Relaxed point defects in SiBe2Ir3 (P-3m1)

Each is one defect in a periodic cell, named by the atoms that it adds and removes. Nearby atoms may have rearranged, and its site needn't be the most stable one. Unless it was free, the lattice is the bulk crystal's, which may come from another functional.

One interstitial H atom (Be16HIr24Si8), relaxed in r2SCAN with the lattice free:
49
Lattice="8.0289 -0.0013 -0.0004 0.0005 -0.0012 -9.9137 12.0427 6.9603 -9.9134" pbc="T T T"
Be 10.043 5.798 -18.069
Be 14.052 5.811 -18.073
Ir 12.049 6.946 -17.345
Be 16.099 4.823 -16.569
Ir 10.048 5.801 -15.692
Ir 14.054 5.796 -15.694
Si 10.051 3.481 -14.864
Si 14.042 3.479 -14.851
Si 12.051 6.95 -14.858
Ir 8.034 4.633 -14.062
Ir 12.047 4.64 -14.052
Be 4.019 2.317 -13.107
Be 8.033 2.316 -13.118
Be 10.039 5.797 -13.105
Be 14.054 5.797 -13.108
Ir 6.029 3.476 -12.395
Ir 10.039 3.477 -12.395
Ir 12.046 6.958 -12.39
Ir 16.06 6.954 -12.402
Be 8.033 4.639 -11.678
Be 12.048 4.632 -11.68
Ir 4.019 2.314 -10.737
Ir 8.036 2.319 -10.74
Ir 10.043 5.794 -10.731
Ir 14.05 5.795 -10.733
Si 6.024 3.476 -9.931
Si 10.042 3.477 -9.919
Si 16.066 6.947 -9.936
Si 12.046 6.953 -9.916
Ir 2.024 1.152 -9.105
Ir 6.024 1.157 -9.101
Ir 12.048 4.63 -9.09
Ir 16.06 4.646 -9.1
Be 8.075 2.161 -8.319
Be 12.037 2.329 -8.163
Ir 4.02 0.021 -7.453
Ir 10.037 3.475 -7.438
Ir 14.04 3.484 -7.445
H 7.73 3.287 -7.191
Be 2.022 1.15 -6.728
Be 6.011 1.135 -6.721
Be 12.035 4.631 -6.713
Ir 4.019 2.322 -5.779
Ir 8.044 2.299 -5.769
Si 4.018 0 -4.962
Ir 2.009 1.159 -4.145
Ir 6.026 1.158 -4.146
Be 2.013 1.157 -1.771
Be 6.024 1.156 -1.77
